Relaxed surfaces of ThRu2Ge2 (I4/mmm)

Miller indices refer to the conventional cell with roughly a = 4.3 Å, c = 10.1 Å. A slab's termination, or an adsorbate's site, needn't be the most stable one. Unless it was free, the lattice is the bulk crystal's, which may come from another functional.

A (001) slab (12 Ge, 12 Ru and 6 Th atoms), relaxed in r2SCAN:
30
Lattice="4.2869 0 0 0 8.5737 0 0 0 30.501" pbc="T T F"
Th 0 0.002 8.364
Ge 2.143 2.222 9.036
Ge 2.143 6.357 9.039
Ru 2.143 0.004 10.297
Ru 0 2.121 10.29
Ru 2.143 4.289 10.31
Ru 0 6.458 10.295
Ge 0 4.287 11.439
Ge 0 0.003 11.548
Th 2.143 2.141 12.756
Th 2.143 6.434 12.774
Ge 0 0.01 14.1
Ge 0 4.275 14.057
Ru 2.143 4.285 15.225
Ru 0 6.426 15.225
Ru 2.143 0.005 15.276
Ru 0 2.146 15.276
Ge 2.143 2.156 16.444
Ge 2.143 6.42 16.401
Th 0 4.29 17.745
Th 0 8.57 17.727
Ge 2.143 6.427 18.953
Ge 2.143 2.143 19.062
Ru 0 2.141 20.191
Ru 2.143 4.309 20.211
Ru 0 6.426 20.204
Ru 2.143 8.546 20.206
Ge 0 0.073 21.462
Ge 0 4.208 21.465
Th 2.143 6.428 22.137

A (001) slab (6 Ge, 6 Ru and 3 Th atoms), relaxed in r2SCAN with the first 5 atoms held:
15
Lattice="4.2869 0 0 0 4.2869 0 0 0 29.1956" pbc="T T F"
Ge 2.143 2.143 12.77
Ru 2.143 0 13.945
Ru 0 2.143 13.945
Ge 0 0 15.12
Th 2.143 2.143 16.425
Ge 0 0 7.899
Ru 2.143 0 9.063
Ru 0 2.143 9.063
Ge 2.143 2.143 10.154
Th 0 0 11.337
Ge 0 0 17.667
Ru 2.143 0 18.956
Ru 0 2.143 18.956
Ge 2.143 2.143 20.296
Th 0 0 20.952

A (105) slab (24 Ge, 24 Ru and 12 Th atoms), relaxed in r2SCAN:
60
Lattice="8.5737 0 0 -2.1434 11.8094 0 0 0 26.4237" pbc="T T F"
Ge 2.205 2.476 8.121
Ge 6.366 2.471 8.118
Th 0.003 0.226 8.316
Ru 2.136 4.849 8.478
Ru 6.436 4.842 8.469
Ge -0.006 5.655 9.122
Ru 0 3.034 9.214
Ru 4.284 3.007 9.287
Ge 4.29 5.539 9.258
Ge 0.048 10.299 9.735
Ge 4.239 10.306 9.725
Th 2.155 7.956 9.899
Th 6.422 7.987 9.92
Ru 2.142 0.986 10.055
Ru 6.43 0.989 10.058
Ru 6.429 10.844 10.905
Ru 2.145 10.868 10.906
Ge 0.001 1.504 11.165
Ge 4.285 1.473 11.164
Th 2.141 4.044 11.22
Th 6.432 4.032 11.206
Ge -0.006 6.497 11.664
Ge 4.292 6.499 11.716
Ru -0.012 8.964 11.848
Ru 4.297 8.961 11.834
Ru 2.135 7.022 12.717
Ru 6.438 6.996 12.749
Ge 2.145 9.476 12.925
Ge 6.428 9.429 12.959
Th 2.107 0.132 13.211
Th 6.467 0.144 13.213
Ge 4.285 2.61 13.498
Ge 0.002 2.657 13.465
Ru -0.008 5.091 13.674
Ru 4.295 5.065 13.706
Ru 2.133 3.125 14.59
Ru 6.442 3.122 14.576
Ge 2.138 5.587 14.708
Ge 6.437 5.589 14.76
Th 4.289 8.042 15.204
Th -0.002 8.054 15.218
Ge 2.145 10.613 15.26
Ge 6.429 10.582 15.259
Ru 0.002 1.242 15.519
Ru 4.285 1.218 15.518
Ru 0 11.098 16.366
Ru 4.289 11.1 16.368
Th 0.009 4.1 16.504
Th 4.275 4.13 16.525
Ge 2.192 1.78 16.699
Ge 6.383 1.787 16.689
Ru 2.146 9.079 17.136
Ge 2.141 6.547 17.165
Ru 6.43 9.052 17.21
Ge 6.436 6.431 17.302
Ru 4.295 7.237 17.945
Ru -0.005 7.245 17.955
Th -0.003 0.051 18.108
Ge 0.064 9.615 18.305
Ge 4.225 9.61 18.303

A (103) slab (12 Ge, 12 Ru and 6 Th atoms), relaxed in r2SCAN:
30
Lattice="4.2869 0 0 -2.1434 8.1212 0 0 0 30.0211" pbc="T T F"
Ru 2.143 1.45 8.036
Ge 0 7.151 8.126
Ge 0 2.337 8.575
Th 2.143 4.848 8.778
Ru 2.143 7.934 9.126
Ru 0 6.213 10.427
Ge 0 3.76 10.816
Th 2.143 1.304 10.897
Ge 2.143 6.962 11.384
Ru 2.143 4.518 11.707
Ru 0 2.856 13.065
Ge 0 0.456 13.424
Th 0 6.09 13.692
Ge 2.143 3.57 13.981
Ru 2.143 1.162 14.375
Ru 2.143 7.563 15.646
Ge 2.143 5.155 16.041
Th 0 2.634 16.329
Ge 2.143 0.148 16.597
Ru 0 5.869 16.956
Ru 2.143 4.206 18.314
Ge 2.143 1.762 18.637
Th 2.143 7.421 19.124
Ge 0 4.964 19.205
Ru 0 2.512 19.594
Ru 2.143 0.791 20.895
Th 2.143 3.876 21.243
Ge 0 6.388 21.446
Ge 0 1.574 21.895
Ru 2.143 7.275 21.985
